Relaxed surfaces of Y3In (P63/mmc)

Miller indices refer to the conventional cell with roughly a = 6.9 Å, c = 5.7 Å. A slab's termination, or an adsorbate's site, needn't be the most stable one. Unless it was free, the lattice is the bulk crystal's, which may come from another functional.

A (10-10) slab (4 In and 12 Y atoms, net moment 4.1 μB), relaxed in r2SCAN:
16
Lattice="5.6469 0 0 0 6.9081 0 0 0 25.3818" pbc="T T F"
Y 4.235 3.454 7.583
In 4.235 0 7.962
Y 1.412 1.689 8.635
Y 1.412 5.22 8.635
Y 4.235 1.7 10.729
Y 4.235 5.209 10.729
In 1.412 0 11.689
Y 1.412 3.454 11.736
Y 4.235 0 13.646
In 4.235 3.454 13.693
Y 1.412 1.755 14.653
Y 1.412 5.154 14.653
Y 4.235 1.766 16.747
Y 4.235 5.143 16.747
In 1.412 3.454 17.42
Y 1.412 0 17.799

A (0001) slab (4 In and 12 Y atoms, net moment 8.8 μB), relaxed in r2SCAN:
16
Lattice="6.9081 0 0 -3.454 5.9826 0 0 0 23.7703" pbc="T T F"
Y 1.746 1.008 7.669
Y 5.162 1.008 7.669
Y 3.454 3.967 7.669
In 0 3.988 7.809
In 3.454 1.994 10.445
Y 0 2.046 10.472
Y -1.682 4.96 10.472
Y 1.682 4.96 10.472
Y 1.772 1.023 13.298
Y 5.136 1.023 13.298
Y 3.454 3.937 13.298
In 0 3.988 13.326
In 3.454 1.994 15.961
Y 0 2.016 16.101
Y -1.708 4.975 16.101
Y 1.708 4.975 16.101

A (20-21) slab (8 In and 24 Y atoms, net moment 12.5 μB), relaxed in r2SCAN:
32
Lattice="6.9081 0 0 3.454 12.7804 0 0 0 23.7195" pbc="T T F"
Y 6.908 5.028 7.563
Y 5.12 11.802 7.702
Y 8.696 11.802 7.702
Y 3.454 2.108 7.932
In 3.454 5.382 7.923
Y 5.172 8.157 8.083
Y 8.644 8.157 8.083
In 6.908 1.783 8.246
Y 1.668 3.942 10.282
Y 5.24 3.942 10.282
Y 6.908 10.221 10.3
In 3.454 10.297 10.262
In 6.908 6.875 10.703
Y 1.698 0.433 10.787
Y 5.21 0.433 10.787
Y 3.454 6.948 10.756
Y 5.21 8.936 12.933
Y 8.606 8.936 12.933
Y 3.454 2.421 12.964
In 6.908 2.494 13.017
Y 1.668 5.427 13.438
Y 5.24 5.427 13.438
Y 3.454 11.928 13.419
In 6.908 11.853 13.457
In 6.908 7.586 15.474
Y 1.736 1.212 15.637
Y 5.172 1.212 15.637
In 3.454 3.987 15.796
Y 3.454 7.261 15.788
Y 5.242 10.348 16.018
Y 8.574 10.348 16.018
Y 6.908 4.341 16.156

A (10-11) slab (6 In and 18 Y atoms, net moment 9.1 μB), relaxed in r2SCAN:
24
Lattice="6.9081 0 0 3.454 8.2267 0 0 0 26.9731" pbc="T T F"
Y 5.13 5.621 7.774
Y 8.686 5.621 7.774
Y 3.454 0.317 8.896
In 3.454 8.077 9.169
Y 6.908 3.142 9.492
In 3.454 3.489 9.768
Y 5.187 5.998 11.105
Y 8.629 5.998 11.105
Y 1.67 1.265 11.742
Y 5.239 1.265 11.742
Y 3.454 3.918 13.142
In 6.908 3.881 13.132
Y 6.908 7.235 13.831
In 3.454 7.273 13.841
Y 1.67 1.662 15.231
Y 5.239 1.662 15.231
Y 5.175 5.156 15.868
Y 8.641 5.156 15.868
In 6.908 7.664 17.205
Y 3.454 8.011 17.481
In 6.908 3.077 17.804
Y 3.454 2.61 18.077
Y 5.232 5.533 19.199
Y 8.584 5.533 19.199

A (30-31) slab (12 In and 36 Y atoms, net moment 12.4 μB), relaxed in r2SCAN:
48
Lattice="6.9081 0 0 3.454 17.9659 0 0 0 25.7466" pbc="T T F"
Y 3.454 2.635 7.678
Y 5.121 17.666 7.782
Y 8.695 17.666 7.782
In 6.908 2.51 7.947
Y 6.908 11.025 8.57
Y 5.162 14.166 8.683
Y 8.655 14.166 8.683
In 3.454 11.429 8.876
Y 3.454 8.205 9.293
Y 1.69 5.041 9.453
Y 5.218 5.041 9.453
In 6.908 7.936 9.687
In 3.454 16.599 10.548
Y 1.693 1.613 10.613
Y 5.215 1.613 10.613
Y 6.908 16.54 10.589
Y 5.239 10.35 11.405
Y 8.577 10.35 11.405
In 6.908 13.304 11.444
Y 3.454 13.38 11.485
In 6.908 4.021 12.336
Y 3.454 3.99 12.377
Y 1.703 6.974 12.353
Y 5.205 6.974 12.353
In 3.454 0.652 13.411
Y 6.908 0.683 13.37
Y 5.205 15.664 13.393
Y 8.611 15.664 13.393
Y 3.454 9.259 14.262
In 6.908 9.334 14.303
Y 5.239 12.288 14.341
Y 8.577 12.288 14.341
Y 1.761 3.059 15.134
Y 5.147 3.059 15.134
In 3.454 6.04 15.199
Y 6.908 6.099 15.158
In 6.908 14.702 16.06
Y 5.218 17.597 16.294
Y 8.598 17.597 16.294
Y 3.454 14.434 16.454
In 3.454 11.21 16.871
Y 1.746 8.472 17.063
Y 5.162 8.472 17.063
Y 6.908 11.613 17.177
In 3.454 2.163 17.8
Y 1.787 4.973 17.964
Y 5.121 4.973 17.964
Y 6.908 2.038 18.069

A (10-13) slab (12 In and 36 Y atoms, net moment 19.9 μB), relaxed in r2SCAN with the first 20 atoms held:
48
Lattice="6.9081 0 0 3.454 18.8151 0 0 0 25.7905" pbc="T T F"
Y 5.133 13.402 10.958
Y 8.683 13.402 10.958
Y 1.775 3.096 11.241
Y 5.133 3.096 11.241
Y 3.454 10.628 11.831
In 6.908 10.575 11.848
In 3.454 0.216 12.147
Y 6.908 0.163 12.164
Y 1.679 7.695 12.754
Y 5.229 7.695 12.754
Y 5.133 16.204 13.037
Y 8.683 16.204 13.037
In 3.454 4.868 13.643
Y 6.908 4.921 13.627
In 3.454 13.325 13.943
Y 6.908 13.272 13.959
Y 1.775 1.988 14.549
Y 5.133 1.988 14.549
Y 5.229 10.498 14.832
Y 8.587 10.498 14.832
Y 5.113 14.667 7.792
Y 8.703 14.667 7.792
Y 6.908 3.573 8.345
Y 6.908 11.687 8.473
In 3.454 3.015 8.584
In 3.454 11.793 8.663
Y 1.717 0.302 9.124
Y 5.191 0.302 9.124
Y 1.69 8.883 9.406
Y 5.218 8.883 9.406
In 3.454 16.323 10.097
Y 3.454 5.893 10.155
Y 6.908 16.371 10.157
In 6.908 6.033 10.432
In 3.454 17.867 15.359
Y 3.454 7.528 15.634
Y 6.908 18.006 15.635
In 6.908 7.576 15.694
Y 5.144 15.016 16.384
Y 8.672 15.016 16.384
Y 1.717 4.782 16.667
Y 5.191 4.782 16.667
In 6.908 12.106 17.127
In 3.454 2.069 17.207
Y 3.454 12.212 17.317
Y 6.908 1.511 17.445
Y 5.249 9.233 17.998
Y 8.567 9.233 17.998

A (10-12) slab (10 In and 30 Y atoms, net moment 17.6 μB), relaxed in r2SCAN:
40
Lattice="6.9081 0 0 0 13.2307 0 0 0 27.263" pbc="T T F"
Y 3.454 11.828 7.689
In 0 11.309 8.008
Y 1.787 4.213 8.186
Y 5.121 4.213 8.186
Y 1.733 8.692 8.902
Y 5.176 8.692 8.902
Y 0 1.182 9.026
In 3.454 1.397 9.376
In 3.454 6.054 10.314
Y 0 6.152 10.389
Y 1.713 11.831 10.616
Y 5.195 11.831 10.616
Y 1.757 3.261 11.485
Y 5.151 3.261 11.485
In 0 9.049 11.908
Y 3.454 8.958 11.916
In 0 0.628 12.732
Y 3.454 0.701 12.813
Y 1.789 6.349 13.262
Y 5.119 6.349 13.262
Y 1.665 11.112 14.001
Y 5.243 11.112 14.001
Y 0 3.529 14.45
In 3.454 3.602 14.531
Y 0 8.502 15.347
In 3.454 8.412 15.355
Y 1.697 0.969 15.778
Y 5.211 0.969 15.778
Y 1.741 5.629 16.647
Y 5.167 5.629 16.647
Y 3.454 11.309 16.874
In 0 11.407 16.949
In 0 2.833 17.887
Y 3.454 3.048 18.237
Y 1.721 8.768 18.361
Y 5.187 8.768 18.361
Y 1.667 0.017 19.077
Y 5.241 0.017 19.077
In 3.454 6.152 19.255
Y 0 5.633 19.574
